Relaxed surfaces of MnTe2 (P-3m1)

Miller indices refer to the conventional cell with roughly a = 3.9 Å, c = 6.4 Å. A slab's termination, or an adsorbate's site, needn't be the most stable one. Unless it was free, the lattice is the bulk crystal's, which may come from another functional.

A (0001) slab (3 Mn and 6 Te atoms, net moment 9.4 μB), relaxed in r2SCAN:
9
Lattice="3.9376 0 0 -1.9688 3.4101 0 0 0 29.4868" pbc="T T F"
Te 1.969 1.137 7.176
Mn 0 0 8.677
Te 0 2.273 10.184
Te 1.969 1.137 13.234
Mn 0 0 14.743
Te 0 2.273 16.253
Te 1.969 1.137 19.303
Mn 0 0 20.809
Te 0 2.273 22.311
